Relaxed structures: amorphous SiO2/HfO2 with an oxide layer of 75% Lu and 25% Ce

Each slab has the added oxide between SiO2 below and HfO2 above. Learned potentials melted, quenched and relaxed it. DFT then relaxed only its middle, for up to 12 steps.

A slab (Ce2Hf24Lu6O109Si24), relaxed in r2SCAN:
165
Lattice="10.5 0 0 0 10.5 0 0 0 29" pbc="T T F"
O 3.56 4.599 5.082
O 1.228 3.155 5.285
O 6.222 5.467 5.337
O 5.62 2.829 5.409
O 1.014 5.761 5.435
O 0.452 0.403 5.68
Si 5.069 4.354 5.729
Si 2.032 4.522 5.734
O 6.392 0.08 5.793
O 8.871 6.285 5.75
O 6.923 8.059 5.858
O 0.21 8.219 5.94
Si 7.275 6.494 6.092
Si 0.953 1.858 6.246
Si 10.4 6.647 6.237
Si 6.131 1.59 6.361
Si 10.399 9.663 6.613
Si 7.186 9.444 6.673
O 8.786 9.761 6.783
O 2.431 1.623 6.856
O 7.603 1.926 6.92
O 10.278 2.245 7.301
O 4.848 4.446 7.336
O 2.263 4.556 7.346
O 5.017 1.381 7.514
O 8.531 4.134 7.676
O 7.056 6.276 7.683
Si 8.781 2.547 7.808
O 0.083 6.417 7.847
Si 3.51 1.493 8.048
O 0.661 9.747 8.058
O 6.623 9.384 8.208
Si 3.548 4.322 8.305
Si 7.683 5.137 8.614
O 2.728 8.08 8.645
O 3.064 0.186 8.857
O 3.448 2.837 8.953
Si 1.977 9.503 8.96
O 8.604 2.067 9.332
O 3.674 5.638 9.251
Si 10.368 5.852 9.364
O 6.587 4.388 9.544
O 8.774 5.788 9.613
Si 3.664 7.194 9.658
Si 6.114 9.224 9.726
O 0.553 4.422 9.817
O 5.078 7.964 9.787
O 5.505 0.177 10.222
O 0.428 7.039 10.275
O 1.518 9.4 10.516
O 7.313 8.913 10.774
Si 8.518 2.09 10.933
Si 6.264 4.179 11.142
O 2.925 7.21 11.144
Si 1.411 7.894 11.181
O 6.792 2.379 11.257
O 8.737 0.567 11.433
Si 0.668 3.774 11.368
O 9.654 3.05 11.543
O 4.743 4.332 11.509
Si 5.649 1.059 11.592
O 1.72 2.493 11.639
O 4.26 1.625 12.095
O 7.331 4.833 12.082
Si 7.795 9.811 12.052
O 1.198 4.947 12.297
O 6.476 0.117 12.613
O 0.867 8.174 12.62
Si 2.838 2.088 12.829
Lu 3.317 5.237 12.892
O 8.751 9.089 13.069
Ce 0.144 10.406 13.181
O 2.262 0.786 13.606
O 3.056 3.313 13.867
O 5.132 6.144 14.047
O 9.541 1.29 14.135
Lu 7.106 5.239 14.114
O 9.307 5.784 14.315
O 2.409 6.466 14.421
Lu 0.48 7.26 14.47
O 6.586 3.462 14.888
O 0.737 9.393 14.969
O 3.648 8.94 15.061
Ce 4.077 7.083 15.622
Hf 2.546 0.003 15.715
Si 9.522 5.133 15.796
O 10.124 3.63 15.852
O 4.094 1.186 16.078
Hf 9.662 1.583 16.112
O 1.115 1.482 16.204
Lu 5.188 3.163 16.304
O 0.357 5.971 16.313
Lu 1.905 3.581 16.425
O 3.713 4.839 16.402
O 8.089 5.409 16.488
O 8.529 0.063 16.718
O 2.662 9.93 17.656
O 8.868 2.246 17.935
O 2.98 2.417 17.935
O 5.879 1.969 18.046
O 5.887 4.546 18.048
O 2.37 7.247 18.027
O 5.844 7.122 18.076
O 5.805 9.924 18.057
O 9.289 7.36 18.186
Hf 7.477 0.621 18.275
Hf 4.165 0.652 18.305
Hf 0.541 6.232 18.358
O 1.8 4.607 18.464
Lu 4.045 5.765 18.532
Hf 7.587 5.851 18.487
O 9.615 4.855 18.742
Hf 5.811 8.49 19.6
Hf 2.354 8.661 19.55
O 0.576 9.612 19.554
O 7.773 9.683 19.634
Hf 2.45 3.126 19.718
Hf 9.21 3.149 19.688
Hf 5.844 3.275 19.702
Hf 9.427 8.572 19.763
O 4.049 9.711 19.82
O 4.093 4.341 20.019
O 7.512 4.418 19.95
O 4.112 1.807 20.12
O 7.541 1.859 20.127
O 0.571 2.349 20.093
O 4.114 7.224 20.139
O 7.522 7.16 20.139
O 0.64 7.109 20.171
O 2.332 3.076 21.812
O 5.834 3.08 21.809
O 9.326 3.083 21.813
O 2.348 8.326 21.805
O 5.841 8.329 21.805
O 9.334 8.331 21.812
O 2.337 0.55 22.001
O 5.841 0.554 22
O 9.339 0.553 22.003
O 2.34 5.798 22.005
O 5.84 5.801 22.007
O 9.34 5.804 22.015
Hf 0.588 1.666 22.294
Hf 4.088 1.668 22.29
Hf 7.588 1.672 22.292
Hf 0.592 6.914 22.295
Hf 4.092 6.917 22.291
Hf 7.589 6.92 22.297
Hf 2.338 4.33 23.397
Hf 5.837 4.33 23.397
Hf 9.336 4.331 23.402
Hf 2.342 9.579 23.39
Hf 5.841 9.582 23.39
Hf 9.339 9.583 23.395
O 0.59 0.226 23.82
O 4.089 0.229 23.815
O 7.591 0.232 23.817
O 0.582 3.034 23.768
O 4.087 3.037 23.764
O 7.581 3.038 23.77
O 0.592 5.476 23.827
O 4.086 5.48 23.823
O 7.587 5.481 23.827
O 0.597 8.285 23.762
O 4.096 8.287 23.763
O 7.586 8.289 23.769

A slab (Ce2Hf24Lu6O109Si24), relaxed in r2SCAN:
165
Lattice="10.5 0 0 0 10.5 0 0 0 29" pbc="T T F"
O 8.038 7.598 5.121
O 9.515 9.741 5.144
O 1.297 8.131 5.207
O 1.614 5.299 5.324
O 1.598 0.231 5.371
O 8.597 4.931 5.507
O 2.584 2.646 5.62
O 6.602 9.758 5.6
Si 0.568 9.525 5.704
Si 8.099 9.102 5.751
Si 1.216 6.733 6.047
O 4.185 0.449 6.082
O 0.085 3.268 6.119
Si 1.607 3.85 6.128
Si 8.619 6.443 6.085
Si 2.69 1.112 6.204
O 10.165 6.702 6.487
Si 9.147 3.828 6.582
O 7.977 2.748 6.748
Si 5.559 10.349 6.74
O 0.426 9.484 7.33
O 2.138 6.81 7.382
O 8.351 9.051 7.363
O 6.371 1.012 7.487
O 7.773 6.522 7.458
O 2.039 4.202 7.647
O 2.243 1.185 7.773
O 9.152 0.88 7.948
Si 7.746 1.691 7.944
O 5.19 9.317 7.972
O 9.245 4.48 8.09
Si 9.56 9.828 8.118
Si 2.451 5.575 8.395
Si 8.066 5.465 8.638
O 4.051 5.562 8.64
O 6.657 4.666 8.717
Si 2.437 1.068 9.37
O 7.761 2.337 9.423
Si 4.998 9.815 9.516
O 3.942 0.522 9.618
Si 5.262 5.024 9.55
O 9.643 9.434 9.666
O 2.012 5.183 9.933
O 2.212 2.5 10.04
O 8.494 6.083 10.039
O 1.447 0.012 10.091
O 6.348 0.013 10.216
O 4.425 3.87 10.387
O 4.562 8.581 10.427
O 5.654 6.177 10.62
Si 2.765 3.88 10.667
Si 8.659 2.413 10.785
Si 10.473 10.313 10.768
O 9.795 1.277 10.879
O 9.258 3.84 11.122
Si 4.919 7.366 11.445
Si 9.113 5.486 11.458
Si 6.412 0.774 11.623
O 10.498 6.244 11.69
O 7.489 1.898 11.856
O 3.472 6.812 11.982
O 0.035 9.469 12.121
O 2.505 3.887 12.255
Lu 1.315 7.631 12.428
O 5.912 7.756 12.649
O 8.105 5.588 12.682
O 5.579 0.278 12.808
Hf 3.545 5.249 13.463
O 5.316 4.099 13.612
O 1.779 6.137 13.934
O 1.951 9.185 13.946
O 10.474 1.484 14.027
Lu 6.608 5.971 14.036
Lu 6.174 9.218 14.223
Lu 10.29 9.911 14.365
O 10.165 7.455 14.539
Ce 1.387 2.748 14.591
O 4.436 6.513 14.647
O 8.244 9.522 14.639
O 2.738 1.109 14.811
O 10.395 4.626 14.782
Si 0.497 6.122 14.964
Si 2.83 10.031 15.04
Si 5.1 3.679 15.229
O 3.448 3.967 15.194
O 4.303 9.365 15.163
O 6.778 7.54 15.453
O 6.274 4.711 15.816
O 5.436 2.317 16.041
Hf 8.623 8.009 16.122
Lu 3.368 7.565 16.181
O 8.808 6.039 16.441
O 1.309 6.3 16.378
Lu 9.143 4.029 16.465
O 2.224 9.495 16.463
O 0.352 2.658 16.62
O 10.121 9.338 16.604
O 4.765 7.38 17.73
Ce 6.349 6.055 17.849
O 7.369 0.988 18.002
Hf 6.037 2.449 17.976
O 7.615 3.837 18.005
O 7.712 7.957 17.98
O 2.302 4.199 18.228
O 5.057 4.3 18.169
O 2.339 7.689 18.224
Hf 0.937 9.316 18.156
O 1.756 0.751 18.389
Hf 1.159 5.968 18.414
Hf 0.976 2.619 18.539
O 10.17 4.534 18.499
O 10.387 7.434 18.871
O 4.546 2.123 19.292
O 9.769 9.826 19.304
O 4.546 9.588 19.532
O 9.787 2.268 19.587
Hf 8.356 0.698 19.668
Hf 3.699 4.263 19.705
Hf 3.737 7.787 19.707
Hf 8.657 7.996 19.71
Hf 3.299 0.58 19.788
Hf 8.606 4.027 19.766
O 4.765 6.04 19.963
O 7.817 5.975 19.972
O 7.272 2.533 20.228
O 2.165 5.901 20.184
O 2.063 9.38 20.2
O 2.193 2.558 20.252
O 7.399 9.499 20.287
O 3.327 0.727 21.854
O 8.578 0.726 21.858
O 3.325 4.226 21.856
O 8.577 4.226 21.86
O 3.327 7.726 21.853
O 8.579 7.725 21.859
O 0.799 0.726 22.047
O 6.051 7.725 22.05
O 6.049 0.727 22.051
O 0.797 4.227 22.051
O 6.047 4.224 22.05
O 0.798 7.727 22.05
Hf 1.913 2.478 22.338
Hf 7.165 2.476 22.343
Hf 1.912 5.978 22.337
Hf 7.164 5.974 22.341
Hf 1.914 9.476 22.335
Hf 7.165 9.476 22.34
Hf 4.577 0.725 23.44
Hf 9.83 0.725 23.442
Hf 4.576 4.224 23.441
Hf 9.827 4.226 23.445
Hf 4.577 7.725 23.438
Hf 9.828 7.726 23.443
O 3.282 2.478 23.813
O 8.534 2.478 23.818
O 3.281 5.981 23.811
O 8.532 5.977 23.817
O 3.283 9.479 23.81
O 8.533 9.479 23.816
O 0.475 2.474 23.864
O 5.724 2.475 23.868
O 0.474 5.976 23.865
O 5.722 5.974 23.863
O 0.476 9.476 23.863
O 5.724 9.474 23.863

A slab (Ce2Hf24Lu6O109Si24), relaxed in r2SCAN:
165
Lattice="10.5 0 0 0 10.5 0 0 0 29" pbc="T T F"
O 3.55 8.438 5.142
O 6.117 7.909 5.203
O 0.806 8.001 5.336
O 8.722 7.001 5.374
O 2.307 5.9 5.583
O 5.354 0.035 5.801
O 6.654 5.325 5.844
Si 2.321 7.546 5.764
Si 4.986 8.916 5.828
Si 7.18 6.887 5.934
O 6.625 2.439 6.205
Si 10.06 7.42 6.24
Si 6.469 0.862 6.726
O 7.717 10.283 6.67
O 0.992 3.598 6.777
Si 6.401 3.985 6.787
Si 1.484 5.181 6.831
O 0.138 6.085 7.001
O 9.618 8.591 7.292
O 4.889 4.062 7.356
O 7.299 7.582 7.42
O 2.421 7.739 7.379
O 4.834 8.659 7.435
Si 8.091 9.01 7.657
O 7.447 4.266 7.986
Si 1.266 2.675 8.112
O 2.571 5.163 8.057
O 0.709 1.144 8.224
Si 3.432 8.661 8.229
O 2.777 10.134 8.222
O 2.889 2.609 8.303
O 6.251 1.048 8.351
Si 3.678 4.028 8.423
O 7.749 9.473 9.154
Si 1.641 0.214 9.252
O 0.653 3.475 9.354
Si 6.725 0.147 9.604
Si 7.679 4.851 9.553
O 3.661 7.969 9.654
O 8.1 6.398 9.946
O 0.956 9.378 9.915
O 3.869 4.169 10.023
O 8.813 3.931 10.224
O 2.163 1.124 10.444
O 6.308 4.661 10.394
O 5.435 10.066 10.369
O 7.513 1.084 10.61
Si 10.26 3.376 10.672
Si 4.902 4.777 11.145
Si 3.576 7.62 11.204
O 10.009 7.696 11.234
O 9.906 1.876 11.286
Si 8.57 6.995 11.427
Si 0.797 8.648 11.363
O 4.429 6.289 11.512
O 2.001 7.436 11.646
Lu 2.732 2.573 11.772
Si 8.462 1.403 11.858
O 0.611 4.047 11.856
Si 4.945 10.168 11.915
O 7.618 8.183 12.064
O 4.069 8.837 12.144
O 4.323 1.099 12.281
O 4.642 3.793 12.369
O 8.603 5.817 12.509
O 7.694 2.572 12.642
O 0.924 9.588 12.623
O 8.73 0.043 12.773
O 6.21 10.153 12.949
Si 7.625 9.37 13.163
Lu 5.745 2.235 13.535
O 1.926 2.145 13.624
Ce 9.353 4.111 13.627
Lu 1.695 6.703 13.946
Lu 0.526 0.544 14.142
O 9.682 2.142 14.382
O 7.812 8.904 14.701
O 0.441 4.984 14.792
O 3.133 5.252 14.855
O 0.347 7.703 14.979
O 4.416 2.687 15.132
O 6.561 1.176 15.226
O 7.776 3.827 15.192
O 3.137 7.845 15.262
Ce 2.287 3.283 15.494
O 4.044 10.326 15.938
O 9.632 10.343 15.933
O 1.224 1.467 16.044
Lu 8.365 1.815 16.06
O 5.7 5.895 16.129
Si 8.408 9.243 16.195
Si 3.215 9.041 16.374
Hf 3.828 6.24 16.477
Hf 5.056 1.409 16.58
Lu 10.431 6.487 16.609
Hf 7.041 4.692 16.848
O 1.803 9.396 17.049
O 1.851 5.487 17.148
O 8.815 7.978 17.123
O 8.931 5.109 17.336
O 7.503 10.027 17.324
O 6.71 2.722 17.438
O 3.475 2.484 17.477
Hf 0.563 0.344 17.585
O 3.996 8.181 17.558
O 9.368 1.785 18.045
O 3.948 5.476 18.407
O 5.185 0.892 18.664
O 6.893 5.3 18.812
O 0.118 6.541 18.856
O 1.332 1.596 18.996
O 10.137 9.741 18.978
Hf 8.388 9.06 19.085
Hf 1.815 5.45 19.159
Hf 3.468 1.981 19.408
Hf 6.737 2.017 19.366
Hf 8.963 5.477 19.395
O 0.162 4.162 19.565
Hf 3.888 8.641 19.592
Hf 10.126 2.326 19.771
O 5.296 3.278 19.871
Hf 5.229 5.431 19.861
O 5.378 7.437 19.934
O 3.074 0.016 20.034
O 7.696 0.273 20.04
O 8.196 3.435 20.043
O 2.595 7.194 20.04
O 8.192 7.255 20.032
O 2.662 3.761 20.099
O 4.021 1.923 21.698
O 9.27 1.921 21.697
O 4.022 5.412 21.697
O 9.27 5.417 21.696
O 4.024 8.913 21.692
O 9.276 8.915 21.696
O 1.491 1.916 21.887
O 6.741 1.917 21.891
O 1.492 5.415 21.888
O 6.742 5.415 21.893
O 1.496 8.916 21.895
O 6.747 8.914 21.885
Hf 2.608 0.167 22.177
Hf 7.859 0.168 22.173
Hf 2.611 3.667 22.179
Hf 7.86 3.666 22.179
Hf 2.611 7.165 22.175
Hf 7.863 7.165 22.178
Hf 0.022 1.916 23.281
Hf 5.273 1.916 23.283
Hf 0.024 5.415 23.282
Hf 5.273 5.414 23.284
Hf 0.023 8.915 23.284
Hf 5.276 8.913 23.276
O 3.976 0.168 23.648
O 9.224 0.17 23.649
O 3.98 7.166 23.647
O 1.167 0.167 23.706
O 6.418 0.163 23.698
O 1.171 3.663 23.705
O 3.978 3.673 23.657
O 6.422 3.662 23.708
O 9.228 3.673 23.654
O 1.173 7.163 23.704
O 6.423 7.167 23.705
O 9.23 7.168 23.654

A slab (Ce2Hf24Lu6O109Si24), relaxed in r2SCAN:
165
Lattice="10.5 0 0 0 10.5 0 0 0 29" pbc="T T F"
O 10.174 3.996 5.149
O 0.719 6.55 5.217
O 10.313 9.225 5.31
O 9.475 1.37 5.541
O 7.575 3.194 5.451
O 2.319 4.42 5.528
O 6.128 1.006 5.627
O 4.923 3.544 5.802
Si 0.816 5 5.782
Si 9.132 2.937 5.858
Si 0.765 8.012 5.921
O 2.261 8.677 5.981
Si 6.217 2.586 6.128
O 4.152 6.164 6.07
Si 10.264 0.127 6.194
O 5.412 8.695 6.204
Si 3.755 4.588 6.301
O 3.888 0.28 6.381
O 1.303 0.606 6.41
Si 5.433 10.312 6.522
Si 2.505 10.096 6.783
Si 4.936 7.294 6.947
O 0.504 5.069 7.38
O 6.242 6.45 7.394
O 9.269 3.171 7.462
O 0.287 7.834 7.465
O 9.679 10.195 7.657
O 6.409 2.52 7.754
O 8.171 8.088 7.815
O 3.454 4.271 7.864
O 6.099 10.469 8.005
Si 9.75 4.507 8.247
Si 9.619 8.668 8.215
O 4.032 7.667 8.251
O 8.523 5.543 8.373
Si 7.463 6.754 8.386
O 2.544 9.824 8.375
Si 6.594 1.3 8.815
O 8.139 0.99 9.247
Si 3.42 8.791 9.273
Si 3.015 4.63 9.379
O 1.937 5.835 9.531
O 10.207 4.008 9.718
O 0.232 1.425 9.766
O 9.818 9.212 9.753
Si 9.483 0.403 9.886
O 6.769 6.682 9.859
O 2.25 3.302 9.99
O 4.433 5.185 10.002
O 4.668 9.473 10.052
O 5.847 1.71 10.165
Si 0.703 2.89 10.407
O 2.435 8.183 10.396
Si 5.531 6.097 10.776
Si 1.819 6.736 10.89
O 9.191 0.204 11.497
O 0.366 7.107 11.519
Si 5.204 9.026 11.527
O 5.038 7.417 11.559
O 6.73 9.537 11.825
O 6.031 5.041 11.908
O 0.487 2.864 12.009
O 2.569 5.97 12.075
O 1.668 0.154 12.211
Ce 5.772 2.462 12.193
Lu 0.148 9.082 12.282
O 3.934 2.435 12.592
O 4.229 9.707 12.596
Si 7.97 10.296 12.582
O 7.527 1.274 13.017
Si 2.73 9.905 13.194
Lu 9.178 2.838 13.538
Si 6.417 5.244 13.53
Lu 2.058 2.215 13.57
O 7.157 3.797 13.617
O 1.875 8.547 13.605
O 8.889 9.447 13.598
Ce 1.179 6.027 13.813
O 7.009 6.701 13.779
O 9.889 4.72 14.094
O 2.367 4.214 14.441
O 2.824 0.297 14.525
O 5.086 5.238 14.51
O 0.36 2.036 14.763
O 10.06 7.109 14.92
O 4.609 8.479 15.272
O 8.696 2.549 15.624
Hf 6.026 7.124 15.572
O 5.926 1.367 15.667
O 2.281 6.618 15.713
Hf 3.537 5.058 15.858
Lu 2.42 8.871 15.909
O 7.343 5.251 16.021
Hf 9.279 5.477 15.958
O 7.029 8.713 16.096
Lu 9.186 8.768 16.063
Si 10.231 2.49 16.195
Hf 5.476 10.139 16.388
Lu 6.804 3.093 16.547
O 0.552 9.447 16.712
O 0.03 4.032 16.759
O 3.635 3.631 17.069
O 4.973 6.379 17.182
O 3.613 10.082 17.172
O 0.223 1.613 17.432
O 9.187 6.923 17.373
O 8.681 10.108 17.827
O 8.43 3.172 18.157
O 5.85 10.159 18.329
O 5.752 3.15 18.37
Hf 0.142 10.272 18.596
Hf 10.457 3.209 18.981
O 1.83 3.494 18.987
Hf 3.764 3.299 19.107
O 1.896 9.686 19.109
Hf 5.5 6.635 19.163
Hf 3.793 10.079 19.233
O 7.089 7.963 19.326
O 7.14 5.437 19.375
Hf 8.762 6.75 19.363
Hf 7.561 10.01 19.447
Hf 7.214 3.254 19.682
O 10.126 1.398 19.849
O 4.168 1.461 19.814
O 9.826 4.993 19.802
O 4.514 8.301 19.829
O 9.681 8.617 19.764
O 4.502 5.018 19.858
O 7.115 1.347 20.005
O 3.245 3.21 21.483
O 8.495 3.212 21.487
O 3.236 6.696 21.486
O 8.486 6.696 21.488
O 3.243 10.2 21.485
O 8.495 10.2 21.486
O 0.519 3.202 21.677
O 5.77 3.205 21.68
O 0.513 6.698 21.682
O 5.762 6.704 21.687
O 0.519 10.197 21.674
O 5.765 10.201 21.681
Hf 9.906 1.449 21.968
Hf 4.654 1.454 21.969
Hf 9.896 4.949 21.973
Hf 4.649 4.953 21.973
Hf 9.901 8.447 21.97
Hf 4.649 8.451 21.973
Hf 1.986 3.201 23.065
Hf 7.237 3.204 23.07
Hf 1.981 6.697 23.069
Hf 7.233 6.702 23.073
Hf 1.985 10.197 23.065
Hf 7.235 10.201 23.067
O 3.277 1.453 23.434
O 8.528 1.454 23.434
O 3.273 4.95 23.443
O 8.523 4.953 23.448
O 3.273 8.449 23.44
O 8.525 8.449 23.438
O 0.838 1.447 23.492
O 6.089 1.453 23.495
O 0.831 4.948 23.499
O 6.082 4.953 23.502
O 0.834 8.45 23.498
O 6.084 8.456 23.503

A slab (Ce2Hf24Lu6O109Si24), relaxed in r2SCAN:
165
Lattice="10.5 0 0 0 10.5 0 0 0 29" pbc="T T F"
O 3.506 0.895 5.064
O 6.03 0.002 5.191
O 0.724 1.404 5.214
O 8.492 1.073 5.292
O 3.828 8.836 5.503
Si 4.524 10.298 5.727
Si 2.151 1.126 5.947
Si 7.138 0.727 6.137
Si 9.848 1.529 6.071
O 7.426 4.479 6.12
O 1.508 7.546 6.064
O 4.62 3.964 6.176
O 1.972 4.996 6.273
O 9.909 5.659 6.354
O 9.697 3.078 6.478
Si 2.565 8.672 6.547
O 6.497 2.115 6.707
Si 0.924 6.165 6.738
O 1.912 10.171 6.668
O 2.488 2.455 6.842
Si 6.124 3.7 6.779
Si 3.104 3.962 6.843
Si 8.919 4.444 6.826
O 7.571 10.186 7.32
O 4.598 0.019 7.365
O 9.974 0.565 7.384
O 3.237 8.404 8.021
Si 8.942 10.105 8.202
O 6.092 4.233 8.322
O 3.309 4.565 8.308
O 0.801 6.593 8.307
O 8.658 4.427 8.444
O 9.435 8.549 8.437
Si 4.135 9.627 8.65
Si 7.34 3.959 9.306
Si 10.462 7.615 9.252
O 5.383 8.871 9.388
O 3.419 0.117 9.71
O 8.785 0.191 9.709
Si 2.777 4.613 9.846
O 7.516 2.452 9.862
O 1.136 4.402 9.854
O 9.748 6.48 10.166
O 0.863 8.558 10.197
O 7.032 4.894 10.58
Si 7.801 1.058 10.674
O 3.445 3.453 10.731
Si 0.063 5.203 10.74
O 2.986 5.999 10.697
O 6.377 0.289 10.771
Si 5.802 9.276 10.907
Si 3.428 0.074 11.348
O 9.448 4.194 11.319
O 6.842 8.343 11.675
Si 1.104 8.957 11.768
O 4.428 9.368 11.763
O 1.899 10.364 11.811
Si 7.987 4.792 11.863
O 4.045 1.364 12.089
O 0.776 5.757 12.122
O 8.258 1.229 12.219
Si 2.394 6.304 12.204
Si 3.483 2.916 12.278
O 8.214 6.293 12.405
O 2.142 7.879 12.4
O 10.266 8.892 12.642
O 2.054 2.782 12.984
O 7.707 3.797 13.027
Si 7.036 7.364 12.977
O 4.684 3.518 13.17
O 5.76 6.551 13.386
O 2.96 5.609 13.474
Lu 6.414 2.288 13.608
Ce 10.192 2.949 13.613
Lu 9.937 6.969 13.721
O 0.353 0.837 14.01
O 8.048 8.089 14.038
Ce 9.023 10.283 14.239
O 9.562 5.028 14.692
Lu 4.646 5.307 14.756
O 8.7 1.942 14.902
Lu 2.397 1.36 14.953
O 6.308 3.656 15.245
O 3.756 10.254 15.186
O 6.114 0.969 15.278
O 0.817 3.128 15.324
O 0.221 7.33 15.595
O 6.084 8.973 15.973
Si 5.157 10.268 15.95
O 3.808 2.598 16.081
Hf 7.906 4.89 16.087
O 6.202 6.127 16.058
Lu 0.859 5.162 16.227
O 9.651 9.961 16.168
O 2.928 6.109 16.35
Lu 10.089 1.722 16.819
Hf 5.782 2.476 16.849
O 1.635 1.17 16.939
O 8.483 6.581 17.034
O 9.314 3.774 17.228
Hf 9.955 8.066 17.287
Hf 6.534 7.577 17.388
O 5.03 0.506 17.501
O 6.941 3.995 17.611
O 1.446 3.81 17.815
O 1.298 8.902 17.819
Hf 2.745 7.394 17.869
O 4.488 8.41 17.934
Hf 2.851 2.432 18.033
O 8.139 8.864 17.983
O 0.648 6.394 18.14
O 4.628 3.374 18.226
O 7.656 1.523 18.459
O 10.124 0.884 18.881
O 5.921 6.393 18.892
Hf 8.196 3.365 19.054
O 2.937 0.847 19.315
O 3.048 6.06 19.288
Hf 4.515 9.929 19.307
Hf 1.186 10.181 19.405
Hf 8.301 10.234 19.404
Hf 1.237 4.903 19.485
Hf 4.841 4.926 19.503
O 2.817 3.62 19.948
O 10.001 3.839 19.918
O 2.874 8.871 19.923
O 9.969 9.037 19.9
O 6.41 9.472 19.86
O 6.468 3.723 20.034
O 1.193 4.959 21.568
O 4.678 4.96 21.568
O 8.182 4.959 21.564
O 1.191 10.211 21.572
O 4.686 10.209 21.576
O 8.19 10.209 21.578
O 1.192 2.433 21.77
O 4.689 2.433 21.769
O 8.194 2.434 21.766
O 1.186 7.685 21.763
O 4.685 7.684 21.769
O 8.187 7.683 21.76
Hf 6.439 3.549 22.05
Hf 9.943 3.548 22.053
Hf 2.94 3.55 22.056
Hf 2.936 8.801 22.057
Hf 6.437 8.801 22.06
Hf 9.938 8.801 22.056
Hf 8.185 6.213 23.149
Hf 1.192 0.962 23.16
Hf 4.691 0.964 23.159
Hf 8.192 0.966 23.159
Hf 1.186 6.215 23.153
Hf 4.683 6.211 23.154
O 2.936 4.921 23.53
O 6.433 4.92 23.519
O 9.936 4.923 23.52
O 2.938 10.17 23.531
O 6.44 10.171 23.533
O 9.945 10.17 23.529
O 2.942 2.113 23.587
O 6.443 2.113 23.579
O 9.941 2.114 23.586
O 2.932 7.363 23.583
O 6.437 7.361 23.581
O 9.933 7.363 23.58
